Relaxed structures: Pm-3m SrHg(100) on Fm-3m TiN(100)

5 cells of SrHg(100) on 9 of TiN(100), with [02-1] along [011]; the film is strained by +1.7% and +1.7% in the plane and −1.3% along its normal. The learned potential PET-MAD placed the film on the substrate, for up to three pairs of terminations. DFT then relaxed up to 6 Å on each side of the interface, with the rest of the substrate held and the rest of the film rigid, and the same atoms of each slab alone.

The interface (15 Hg, 54 N, 15 Sr and 54 Ti atoms), relaxed in r2SCAN+rVV10:
138
Lattice="8.9787 0 0 0 8.9787 0 0 0 36" pbc="T T F"
N 0.001 0 6.569
N 2.994 0 6.569
N 5.987 0 6.569
N 0.001 2.993 6.569
N 2.994 2.993 6.569
N 5.987 2.993 6.569
N 0.001 5.985 6.569
N 2.994 5.985 6.569
N 5.987 5.985 6.569
Ti 1.496 1.494 6.752
Ti 4.489 1.494 6.752
Ti 7.482 1.494 6.752
Ti 1.496 4.487 6.752
Ti 4.489 4.487 6.752
Ti 7.482 4.487 6.752
Ti 1.496 7.48 6.752
Ti 4.489 7.48 6.752
Ti 7.482 7.48 6.752
N 1.496 1.495 8.733
N 4.489 1.495 8.733
N 7.482 1.495 8.733
N 1.496 4.488 8.733
N 4.489 4.488 8.733
N 7.482 4.488 8.733
N 1.496 7.481 8.733
N 4.489 7.481 8.733
N 7.482 7.481 8.733
Ti 2.991 2.991 8.753
Ti 5.984 2.991 8.753
Ti 8.976 2.991 8.753
Ti 2.991 5.984 8.753
Ti 5.984 5.984 8.753
Ti 8.976 5.984 8.753
Ti 2.991 8.977 8.753
Ti 5.984 8.977 8.753
Ti 8.976 8.977 8.753
Ti 1.494 1.496 10.833
Ti 4.487 1.496 10.833
Ti 7.48 1.496 10.833
Ti 1.494 4.489 10.833
Ti 4.487 4.489 10.833
Ti 7.48 4.489 10.833
Ti 1.494 7.482 10.833
Ti 4.487 7.482 10.833
Ti 7.48 7.482 10.833
N -0.001 2.992 10.862
N 2.992 2.992 10.862
N 5.985 2.992 10.862
N -0.001 5.984 10.862
N 2.992 5.984 10.862
N 5.985 5.984 10.862
N -0.001 8.977 10.862
N 2.992 8.977 10.862
N 5.985 8.977 10.862
N 1.496 1.493 12.933
N 4.488 1.497 12.924
N 7.479 1.496 12.924
N 1.494 4.492 12.933
N 4.489 4.489 12.924
N 7.481 4.488 12.924
N 1.495 7.482 12.915
N 4.485 7.481 12.933
N 7.483 7.483 12.933
Ti 2.993 0.001 12.97
Ti 8.975 0.001 12.97
Ti 0.004 2.99 12.978
Ti 2.985 2.995 12.979
Ti 5.984 2.992 12.96
Ti 2.993 5.984 12.97
Ti 5.987 5.991 12.978
Ti 8.976 5.983 12.97
Ti 5.981 8.972 12.978
Ti 1.508 1.528 15.035
Ti 4.468 1.489 15.012
Ti 7.488 1.477 15.011
N 5.984 2.993 15.022
Ti 1.482 4.457 15.035
Ti 4.48 4.507 15.012
Ti 7.499 4.497 15.011
Ti 1.494 7.483 14.997
Ti 4.52 7.469 15.035
Ti 7.449 7.494 15.035
N 0.007 0 15.058
N 5.977 0.009 15.08
N 3 3 15.081
N 8.968 2.985 15.08
N 2.982 5.985 15.058
N 5.991 5.976 15.081
N 8.977 5.994 15.058
N 2.991 8.969 15.058
Ti 5.985 2.993 16.942
Ti 0.032 0.002 17.016
Ti 2.956 5.983 17.014
Ti 8.975 6.02 17.015
Ti 2.994 8.944 17.015
Ti 5.943 0.032 17.076
Ti 3.023 3.033 17.078
Ti 8.944 2.951 17.076
Ti 6.025 5.952 17.077
N 1.495 7.482 17.199
N 1.517 1.475 17.299
N 4.487 1.523 17.263
N 7.453 1.494 17.261
N 1.472 4.51 17.299
N 4.514 4.491 17.263
N 7.483 4.462 17.261
N 4.466 7.459 17.299
N 7.501 7.505 17.299
Sr 2.221 1.235 19.938
Sr 5.968 2.979 19.94
Sr 0.745 4.737 19.936
Sr 4.225 6.736 19.936
Sr 7.728 8.213 19.938
Hg 5.076 0.339 21.796
Hg 8.617 2.089 21.794
Hg 3.328 3.883 21.793
Hg 6.87 5.628 21.792
Hg 1.485 7.474 21.835
Sr 2.374 1.188 23.798
Sr 5.973 2.984 23.836
Sr 0.593 4.781 23.798
Sr 4.177 6.583 23.798
Sr 7.769 8.364 23.798
Hg 5.074 0.29 25.824
Hg 8.666 2.086 25.824
Hg 3.279 3.882 25.824
Hg 6.87 5.677 25.824
Hg 1.483 7.473 25.824
Sr 2.38 1.182 27.755
Sr 5.971 2.978 27.755
Sr 0.584 4.773 27.755
Sr 4.176 6.569 27.755
Sr 7.767 8.365 27.755
Hg 5.069 0.28 29.564
Hg 8.66 2.076 29.564
Hg 3.273 3.872 29.564
Hg 6.865 5.667 29.564
Hg 1.477 7.463 29.564

The strained slab of Pm-3m SrHg(100) alone (15 Hg and 15 Sr atoms), relaxed in r2SCAN+rVV10:
30
Lattice="8.9787 0 0 0 8.9787 0 0 0 23.04" pbc="T T F"
Sr 2.379 1.191 6.774
Sr 5.971 2.986 6.773
Sr 0.584 4.782 6.774
Sr 4.175 6.578 6.774
Sr 7.766 8.373 6.774
Hg 5.073 0.293 8.575
Hg 8.664 2.089 8.575
Hg 3.277 3.885 8.575
Hg 6.868 5.68 8.575
Hg 1.481 7.476 8.574
Sr 2.379 1.19 10.566
Sr 5.971 2.986 10.565
Sr 0.584 4.782 10.566
Sr 4.175 6.578 10.566
Sr 7.766 8.373 10.566
Hg 5.072 0.293 12.534
Hg 8.664 2.089 12.534
Hg 3.276 3.885 12.534
Hg 6.868 5.681 12.534
Hg 1.48 7.476 12.534
Sr 2.377 1.185 14.465
Sr 5.969 2.981 14.465
Sr 0.582 4.777 14.465
Sr 4.173 6.572 14.465
Sr 7.765 8.368 14.465
Hg 5.066 0.283 16.274
Hg 8.658 2.079 16.274
Hg 3.271 3.875 16.274
Hg 6.862 5.67 16.274
Hg 1.475 7.466 16.274

The interface (15 Hg, 54 N, 15 Sr and 54 Ti atoms), relaxed in r2SCAN+rVV10:
138
Lattice="8.9787 0 0 0 8.9787 0 0 0 35.84" pbc="T T F"
N 0.001 0 6.577
N 2.994 0 6.577
N 5.987 0 6.577
N 0.001 2.993 6.577
N 2.994 2.993 6.577
N 5.987 2.993 6.577
N 0.001 5.985 6.577
N 2.994 5.985 6.577
N 5.987 5.985 6.577
Ti 1.496 1.494 6.759
Ti 4.489 1.494 6.759
Ti 7.482 1.494 6.759
Ti 1.496 4.487 6.759
Ti 4.489 4.487 6.759
Ti 7.482 4.487 6.759
Ti 1.496 7.48 6.759
Ti 4.489 7.48 6.759
Ti 7.482 7.48 6.759
N 1.496 1.495 8.74
N 4.489 1.495 8.74
N 7.482 1.495 8.74
N 1.496 4.488 8.74
N 4.489 4.488 8.74
N 7.482 4.488 8.74
N 1.496 7.481 8.74
N 4.489 7.481 8.74
N 7.482 7.481 8.74
Ti 2.991 2.991 8.76
Ti 5.984 2.991 8.76
Ti 8.976 2.991 8.76
Ti 2.991 5.984 8.76
Ti 5.984 5.984 8.76
Ti 8.976 5.984 8.76
Ti 2.991 8.977 8.76
Ti 5.984 8.977 8.76
Ti 8.976 8.977 8.76
Ti 1.494 1.496 10.84
Ti 4.487 1.496 10.84
Ti 7.48 1.496 10.84
Ti 1.494 4.489 10.84
Ti 4.487 4.489 10.84
Ti 7.48 4.489 10.84
Ti 1.494 7.482 10.84
Ti 4.487 7.482 10.84
Ti 7.48 7.482 10.84
N -0.001 2.992 10.87
N 2.992 2.992 10.87
N 5.985 2.992 10.87
N -0.001 5.984 10.87
N 2.992 5.984 10.87
N 5.985 5.984 10.87
N -0.001 8.977 10.87
N 2.992 8.977 10.87
N 5.985 8.977 10.87
N 1.492 1.496 12.937
N 4.49 1.496 12.937
N 7.481 1.496 12.945
N 1.497 4.489 12.938
N 4.487 4.491 12.938
N 7.481 4.486 12.936
N 1.496 7.479 12.938
N 4.486 7.481 12.938
N 7.481 7.484 12.937
Ti 2.991 0.003 12.967
Ti 0.004 2.996 12.973
Ti 2.992 2.988 12.967
Ti 5.981 2.998 12.973
Ti 2.991 5.985 12.981
Ti 5.988 5.986 12.967
Ti 8.973 5.985 12.967
Ti 0.002 8.972 12.973
Ti 5.978 8.974 12.973
Ti 1.492 1.493 15.038
Ti 4.49 1.499 15.038
Ti 1.494 4.481 15.042
Ti 4.495 4.49 15.042
Ti 7.485 4.486 15.038
Ti 1.489 7.482 15.042
Ti 4.488 7.488 15.042
Ti 7.475 7.485 15.038
N 5.983 0.003 15.102
Ti 7.481 1.496 15.055
N 2.994 2.994 15.089
N 5.987 2.993 15.102
N 8.978 2.99 15.102
N -0.001 5.984 15.089
N 2.991 5.985 15.105
N 5.984 5.987 15.089
N 2.989 8.977 15.089
N 8.974 8.977 15.102
Ti 2.962 0.013 17.103
Ti 0.023 2.995 17.109
Ti 3.02 2.978 17.103
Ti 5.981 3.018 17.109
Ti 2.992 5.985 17.103
Ti 5.998 6.014 17.103
Ti 8.963 5.957 17.103
Ti 0.001 8.954 17.109
Ti 5.959 8.975 17.109
N 1.497 1.48 17.182
N 4.485 1.511 17.182
N 7.481 1.496 17.171
N 1.491 4.487 17.172
N 4.49 4.484 17.172
N 7.496 4.492 17.181
N 1.493 7.486 17.172
N 4.492 7.483 17.172
N 7.465 7.479 17.182
Hg 7.476 1.504 19.652
Hg 2.116 3.502 19.837
Hg 5.485 5.124 19.841
Hg 0.492 6.869 19.838
Hg 3.865 8.492 19.84
Sr 1.191 0.716 21.394
Sr 4.787 2.298 21.397
Sr 8.27 4.196 21.395
Sr 6.689 7.793 21.399
Sr 2.988 5.997 21.707
Hg 7.479 1.506 23.528
Hg 2.058 3.275 23.48
Hg 5.711 5.063 23.478
Hg 0.269 6.927 23.481
Hg 3.922 8.717 23.479
Sr 1.194 0.608 25.433
Sr 4.786 2.404 25.433
Sr 8.377 4.2 25.433
Sr 2.99 5.996 25.433
Sr 6.582 7.791 25.433
Hg 7.476 1.508 27.431
Hg 2.089 3.303 27.431
Hg 5.68 5.099 27.431
Hg 0.293 6.895 27.431
Hg 3.885 8.691 27.431
Sr 1.192 0.606 29.26
Sr 4.783 2.402 29.26
Sr 8.375 4.198 29.26
Sr 2.988 5.994 29.26
Sr 6.579 7.789 29.26

The strained slab of Pm-3m SrHg(100) alone (15 Hg and 15 Sr atoms), relaxed in r2SCAN+rVV10:
30
Lattice="8.9787 0 0 0 8.9787 0 0 0 23.04" pbc="T T F"
Hg 7.478 1.504 6.748
Hg 2.091 3.3 6.748
Hg 5.682 5.096 6.748
Hg 0.295 6.891 6.748
Hg 3.887 8.687 6.748
Sr 1.195 0.608 8.509
Sr 4.786 2.404 8.509
Sr 8.378 4.199 8.509
Sr 2.991 5.995 8.509
Sr 6.582 7.791 8.509
Hg 7.48 1.507 10.512
Hg 2.093 3.303 10.512
Hg 5.685 5.098 10.512
Hg 0.297 6.894 10.512
Hg 3.889 8.69 10.512
Sr 1.197 0.609 12.443
Sr 4.788 2.405 12.443
Sr 8.38 4.201 12.443
Sr 2.993 5.996 12.443
Sr 6.584 7.792 12.443
Hg 7.479 1.508 14.442
Hg 2.091 3.304 14.442
Hg 5.683 5.1 14.442
Hg 0.296 6.896 14.442
Hg 3.887 8.691 14.442
Sr 1.195 0.607 16.271
Sr 4.786 2.403 16.271
Sr 8.377 4.199 16.271
Sr 2.99 5.994 16.271
Sr 6.582 7.79 16.271
